Relaxed crystal structures

TbBiO2Cl2 (P4mm), relaxed in r2SCAN+rVV10:
{"group": "P4mm", "cell": {"a": 3.882, "c": 6.96}, "sites": [["Tb", "1a", 0, 0, 0], ["Bi", "1b", 0.5, 0.5, 0.3451], ["O", "2c", 0.5, 0, 0.1745], ["Cl", "1a", 0, 0, 0.5651], ["Cl", "1b", 0.5, 0.5, 0.8339]]}

BiTiO3Br (C2/m), relaxed in r2SCAN+rVV10:
{"group": "C2/m", "cell": {"a": 9.659, "b": 3.873, "c": 11.331, "beta": 107.19}, "sites": [["Bi", "4i", 0.2365, 0, 0.2253], ["Ti", "4i", 0.3751, 0, 0.5585], ["O", "4i", 0.1657, 0, 0.4472], ["O", "4i", 0.3303, 0, 0.7082], ["O", "4i", 0.4213, 0, 0.3907], ["Br", "4i", 0.0988, 0, 0.8896]]}

TbBiO2Cl2 (P4/nmm), relaxed in r2SCAN+rVV10:
{"group": "P4/nmm", "origin": 2, "cell": {"a": 3.893, "c": 13.961}, "sites": [["Tb", "2c", 0.25, 0.25, 0.1555], ["Bi", "2c", 0.25, 0.25, 0.6741], ["O", "4f", 0.75, 0.25, 0.2361], ["Cl", "2c", 0.25, 0.25, 0.9389], ["Cl", "2c", 0.25, 0.25, 0.422]]}
